Relaxed point defects in SbBiO3 (Pna21)

Each is one defect in a periodic cell, named by the atoms that it adds and removes. Nearby atoms may have rearranged, and its site needn't be the most stable one. Unless it was free, the lattice is the bulk crystal's, which may come from another functional.

Sn in place of one Sb atom (Bi16O48Sb15Sn, charge +1), loosely relaxed in r2SCAN:
80
Lattice="11.0826 0 0 5.5413 0 -10.1144 0 12.6567 0" pbc="T T T"
O 12.367 2.156 -10.004
Sb 7.817 4.676 -9.877
Sn 10.575 1.339 -9.716
Sb 16.207 1.582 -9.744
O 8.626 0.797 -9.586
O 11.646 5.471 -9.568
O 6.063 5.595 -9.517
O 14.592 0.481 -9.286
O 9.792 3.042 -8.865
O 15.168 3.019 -8.776
O 6.93 3.32 -8.674
O 14.329 5.697 -8.556
O 8.802 5.628 -8.461
O 6.051 0.768 -8.218
O 11.349 0.475 -8.104
Bi 13.289 1.546 -8.023
Bi 5.067 4.758 -7.803
Bi 10.63 4.823 -7.805
Bi 7.955 1.631 -7.721
Sb 8.718 8.04 -7.253
Sb 14.274 8.076 -7.266
Sb 6.021 11.083 -7.259
Sb 11.53 11.083 -7.251
O 4.934 7.075 -6.954
O 10.496 7.059 -6.966
O 7.813 11.941 -6.885
O 13.309 12.002 -6.892
O 6.941 9.58 -6.227
O 12.505 9.608 -6.167
O 9.663 9.33 -6.057
O 4.157 9.414 -6.14
O 7.787 7.009 -5.871
O 13.347 7.032 -5.879
O 5.142 11.928 -5.724
O 10.603 11.876 -5.696
Bi 5.908 7.892 -5.225
Bi 11.463 7.923 -5.22
Bi 3.185 11.148 -5.162
Bi 8.673 11.079 -5.118
Sb 10.602 1.538 -4.793
Sb 13.461 4.771 -4.832
Sb 7.883 4.676 -4.712
Sb 5.203 1.668 -4.618
O 11.652 5.578 -4.49
O 6.115 5.587 -4.385
O 8.853 0.702 -4.298
O 3.423 0.765 -4.345
O 9.763 3.039 -3.674
O 12.567 3.326 -3.698
O 4.235 3.058 -3.539
O 7.001 3.328 -3.49
O 11.61 0.707 -3.312
O 8.865 5.621 -3.283
O 3.288 5.689 -3.346
O 6.073 0.804 -3.049
Bi 2.4 1.625 -2.665
Bi 10.823 4.68 -2.731
Bi 5.159 4.814 -2.63
Bi 8.044 1.652 -2.481
Sb 8.82 7.846 -2.372
Sb 3.188 7.994 -2.278
Sb 11.54 11.071 -2.349
Sb 6.017 11.27 -2.208
O 2.258 11.908 -1.968
O 10.564 7.009 -1.91
O 4.995 7.173 -1.925
O 7.812 11.995 -1.756
O 9.658 9.291 -1.232
O 1.363 9.641 -1.175
O 6.827 9.753 -1.054
O 4.08 9.385 -1.041
O 2.256 7.038 -0.844
O 7.78 7.044 -0.847
O 10.644 11.879 -0.813
O 4.984 12.143 -0.726
Bi 0.38 7.923 -0.184
Bi 5.8 8.107 -0.179
Bi 3.004 11.08 -0.157
Sb 7.938 5.125 -0.087
Bi 8.778 10.969 -0.124

Sn in place of one Sb atom (Bi32O96Sb31Sn, charge -1), relaxed in r2SCAN:
160
Lattice="11.0826 0 10.1144 -11.0826 0 10.1144 0 -12.6567 10.1144" pbc="T T T"
Sb 0.451 -1.597 2.793
O 2.237 -0.744 3.151
O -1.422 -3.302 3.95
O 1.347 -3.021 3.934
O -0.508 -0.703 4.257
Bi 0.371 -4.726 4.914
Bi -2.397 -1.581 4.911
Bi 3.154 -1.589 4.889
Bi -0.354 -7.925 7.442
Sb 3.231 -4.717 7.846
Sb -5.095 -1.674 7.843
Sb -2.318 -4.718 7.878
Sb 0.445 -1.624 7.86
Sb 5.986 -1.625 7.867
O -0.548 -5.609 8.242
O -3.325 -0.764 8.193
O 2.217 -0.735 8.225
O 7.756 -0.733 8.233
O -6.95 -3.304 9.002
O -1.416 -3.307 9.011
O 4.128 -3.295 8.978
O -4.178 -3.06 8.987
O 1.351 -3.028 8.996
O 6.891 -3.031 9.003
O -3.282 -5.633 9.325
O 2.279 -5.61 9.301
O -6.03 -0.741 9.281
O -0.511 -0.709 9.31
O 5.027 -0.71 9.315
Bi 0.398 -4.768 9.975
Bi 5.907 -4.752 9.978
Bi -5.177 -4.748 9.976
Bi -2.4 -1.582 9.954
Bi 3.136 -1.601 9.961
Bi 8.687 -1.592 9.968
Bi -7.923 -1.529 9.97
Sb -0.418 -11.048 10.402
Sb 2.394 -8.001 10.421
Sb -3.201 -7.947 10.387
O 0.587 -7.085 10.743
O -4.977 -7.069 10.757
O 4.131 -9.53 11.434
O -1.342 -9.633 11.521
O -4.108 -9.36 11.524
O 1.411 -9.381 11.521
O -2.241 -7.041 11.837
O 0.528 -11.952 11.862
O 3.261 -7.004 11.876
Bi 2.493 -11.081 12.411
Bi -3.123 -11.069 12.493
Bi 5.144 -7.957 12.522
Bi -5.898 -7.918 12.499
Bi -0.341 -7.923 12.479
Sb -5.078 -1.497 12.842
Sb -7.875 -4.714 12.914
Sb -2.318 -4.716 12.894
Sb 3.215 -4.733 12.913
Sb 8.759 -4.714 12.924
Sb 0.431 -1.618 12.921
Sb 5.987 -1.62 12.91
O -6.096 -5.594 13.271
O -0.547 -5.599 13.281
O 4.988 -5.596 13.298
O -3.271 -0.734 13.273
O 2.207 -0.735 13.28
O 7.758 -0.731 13.284
O -6.97 -3.31 14.047
O -1.421 -3.307 14.041
O 4.116 -3.303 14.047
O -4.199 -2.992 13.991
O 1.342 -3.029 14.051
O 6.886 -3.024 14.054
O -6.046 -0.683 14.347
O -8.825 -5.617 14.375
O -3.281 -5.606 14.35
O 2.256 -5.619 14.384
O 7.802 -5.613 14.385
O -0.513 -0.723 14.39
O 5.016 -0.707 14.353
Bi -5.163 -4.691 14.983
Bi 0.366 -4.74 15.024
Bi 5.906 -4.733 15.027
Bi -2.414 -1.617 15.019
Bi 3.133 -1.599 15.015
Sb -5.992 -11.053 15.407
Sb 5.099 -11.038 15.446
Sb -8.751 -7.946 15.447
Sb -0.453 -11.037 15.459
Sb -3.219 -7.936 15.451
Sb 2.325 -7.943 15.455
Sb 7.877 -7.937 15.453
O -2.216 -11.929 15.822
O 3.332 -11.926 15.817
O -10.524 -7.058 15.818
O 0.553 -7.059 15.826
O 6.106 -7.051 15.829
O -4.981 -7.047 15.817
O -6.892 -9.633 16.542
O -1.355 -9.632 16.601
O 4.194 -9.63 16.585
O -9.658 -9.362 16.573
O -4.129 -9.362 16.563
O 1.423 -9.352 16.595
O 6.969 -9.355 16.581
O -5.024 -11.986 16.833
O 0.517 -11.95 16.904
O 6.057 -11.948 16.898
O -7.796 -7.046 16.904
O -2.262 -7.038 16.914
O 3.288 -7.04 16.906
O 8.835 -7.043 16.915
Bi -8.665 -11.074 17.546
Bi -5.903 -7.943 17.547
Bi -3.187 -11.085 17.564
Bi 2.404 -11.07 17.555
Bi 7.947 -11.069 17.552
Bi -0.372 -7.923 17.563
Bi 5.176 -7.919 17.557
Sb -2.336 -4.721 17.984
Sb 3.22 -4.7 17.987
Sb 0.449 -1.623 17.966
O 2.226 -0.743 18.314
O -6.089 -5.607 18.35
O -0.561 -5.601 18.352
O 4.985 -5.609 18.353
O -1.425 -3.306 19.11
O 1.35 -3.038 19.092
O -3.288 -5.622 19.444
O 2.26 -5.618 19.435
O -0.505 -0.719 19.426
Bi 0.369 -4.731 20.081
Sn -5.887 -11.016 20.356
Sb -0.44 -11.024 20.504
Sb 5.105 -11.045 20.505
Sb 2.339 -7.94 20.5
Sb -3.234 -7.957 20.564
O -7.787 -11.913 20.758
O -2.208 -11.906 20.86
O 3.333 -11.93 20.874
O 8.883 -11.931 20.874
O 0.573 -7.055 20.874
O -4.99 -7.043 20.926
O -1.337 -9.6 21.617
O 4.206 -9.633 21.642
O 1.439 -9.354 21.634
O -4.096 -9.291 21.8
O -4.991 -11.97 21.996
O 6.068 -11.952 21.955
O 0.511 -11.938 21.963
O -2.226 -7.002 21.96
O 3.297 -7.041 21.957
Bi -3.14 -11.09 22.635
Bi 2.405 -11.07 22.609
Bi -0.354 -7.91 22.609
O -0.547 -5.591 23.41
Sb -0.443 -11.054 25.564
O -2.215 -11.939 25.937
O 3.319 -11.932 25.907
O -1.344 -9.637 26.698
O 0.515 -11.952 27.022

Sn in place of one Sb atom (Bi32O96Sb31Sn, atomic moments summing to 0.7 μB), relaxed in r2SCAN:
160
Lattice="11.0826 0 10.1144 -11.0826 0 10.1144 0 -12.6567 10.1144" pbc="T T T"
Sb 0.429 -1.623 2.813
O 2.196 -0.726 3.177
O 1.345 -3.035 3.935
O -0.525 -0.724 4.273
Bi 0.367 -4.747 4.904
Bi -2.415 -1.605 4.91
Bi 3.154 -1.593 4.897
Bi -0.365 -7.921 7.431
Sb -2.325 -4.713 7.857
Sb 3.214 -4.71 7.85
Sb -5.09 -1.568 7.883
Sb 0.447 -1.622 7.856
Sb 5.979 -1.618 7.856
O -0.558 -5.603 8.223
O 2.22 -0.739 8.222
O 7.752 -0.737 8.224
O -3.32 -0.704 8.263
O -6.957 -3.268 8.978
O -1.423 -3.302 8.988
O 4.121 -3.304 8.992
O -4.204 -2.993 9.015
O 1.349 -3.035 8.988
O 6.887 -3.036 8.982
O -3.289 -5.605 9.315
O 2.258 -5.619 9.297
O -0.5 -0.717 9.319
O 5.027 -0.714 9.315
O -6.073 -0.643 9.344
Bi 0.377 -4.755 9.962
Bi -5.174 -4.726 9.964
Bi 5.914 -4.749 9.956
Bi -7.998 -1.602 9.97
Bi -2.383 -1.595 9.983
Bi 3.137 -1.597 9.962
Bi 8.67 -1.599 9.961
Sb -0.457 -11.046 10.396
Sb 2.326 -7.987 10.356
Sb -3.216 -7.94 10.384
O 0.555 -7.072 10.74
O -4.985 -7.051 10.755
O -1.365 -9.627 11.514
O -4.122 -9.356 11.514
O 1.395 -9.378 11.496
O 3.277 -7.061 11.809
O -2.257 -7.035 11.838
O 0.459 -11.941 11.891
Bi 5.155 -7.978 12.419
Bi -3.142 -11.066 12.493
Bi 2.371 -11.087 12.472
Bi -5.903 -7.917 12.491
Bi -0.364 -7.918 12.48
Sb -7.871 -4.72 12.912
Sb -2.323 -4.713 12.913
Sb 3.219 -4.742 12.899
Sb 8.751 -4.724 12.914
Sb -5.064 -1.583 12.891
Sb 0.45 -1.614 12.921
Sb 5.985 -1.622 12.917
O -6.097 -5.601 13.28
O -0.552 -5.604 13.277
O 4.984 -5.636 13.271
O -3.276 -0.742 13.298
O 2.227 -0.734 13.287
O 7.755 -0.736 13.288
O -6.969 -3.31 14.042
O -1.407 -3.308 14.046
O 4.122 -3.319 14.027
O 9.655 -3.308 14.045
O -4.18 -3.021 14.047
O 1.358 -3.037 14.037
O 6.889 -3.044 14.038
O -6.049 -0.703 14.349
O -8.827 -5.627 14.369
O -3.283 -5.618 14.366
O 2.26 -5.634 14.361
O 7.801 -5.629 14.371
O -0.493 -0.722 14.392
O 5.039 -0.73 14.388
Bi 5.9 -4.762 15.004
Bi -5.17 -4.721 15.01
Bi 0.374 -4.746 15.012
Bi -2.388 -1.61 15.035
Bi 3.145 -1.612 15.016
Sb -0.443 -11.055 15.447
Sb 5.103 -11.042 15.44
Sb -8.748 -7.947 15.44
Sb -3.211 -7.939 15.439
Sb 2.339 -7.948 15.44
Sb 7.874 -7.95 15.44
Sb -5.979 -11.049 15.468
O -2.218 -11.935 15.83
O 3.332 -11.928 15.806
O -10.522 -7.066 15.808
O -4.979 -7.056 15.815
O 0.565 -7.065 15.807
O 6.102 -7.067 15.81
O -6.886 -9.63 16.582
O -1.34 -9.633 16.577
O 4.2 -9.631 16.579
O -9.654 -9.364 16.572
O -4.109 -9.355 16.578
O 1.43 -9.363 16.571
O 6.969 -9.362 16.574
O 0.516 -11.953 16.904
O 6.057 -11.952 16.895
O -7.795 -7.036 16.895
O -2.244 -7.037 16.893
O 3.291 -7.036 16.896
O 8.828 -7.04 16.897
O -5.03 -11.928 16.953
Bi 2.41 -11.073 17.545
Bi 7.946 -11.072 17.549
Bi -5.905 -7.91 17.549
Bi -0.355 -7.92 17.544
Bi 5.178 -7.919 17.547
Bi -8.678 -11.069 17.556
Bi -3.116 -11.046 17.563
Sb -2.326 -4.721 17.962
Sb 3.22 -4.7 17.972
Sb 0.426 -1.608 17.967
O -6.096 -5.599 18.334
O -0.551 -5.601 18.335
O 4.988 -5.585 18.342
O 2.206 -0.74 18.335
O -1.426 -3.305 19.098
O 1.337 -3.023 19.103
O -3.279 -5.626 19.418
O 2.264 -5.603 19.429
O -0.521 -0.713 19.433
Bi 0.364 -4.743 20.074
Sn -6.002 -11.21 20.511
Sb -0.419 -11.05 20.497
Sb 5.102 -11.046 20.502
Sb -3.197 -7.965 20.48
Sb 2.335 -7.944 20.499
O -4.97 -7.08 20.841
O -7.876 -11.981 20.854
O -2.182 -11.943 20.882
O 3.329 -11.93 20.871
O 8.85 -11.93 20.867
O 0.562 -7.059 20.864
O -6.924 -9.6 21.45
O -4.123 -9.428 21.547
O -1.332 -9.629 21.613
O 4.198 -9.629 21.63
O 1.432 -9.359 21.629
O -4.962 -12.044 21.997
O 0.527 -11.946 21.966
O 6.049 -11.948 21.967
O -2.266 -7.068 21.96
O 3.288 -7.04 21.956
Bi -3.116 -11.076 22.603
Bi 2.416 -11.066 22.609
Bi -0.362 -7.925 22.6
O -0.558 -5.606 23.393
Sb -0.44 -11.05 25.561
O -2.208 -11.938 25.933
O 3.338 -11.944 25.946
O -1.345 -9.634 26.689
O 0.513 -11.95 27.025
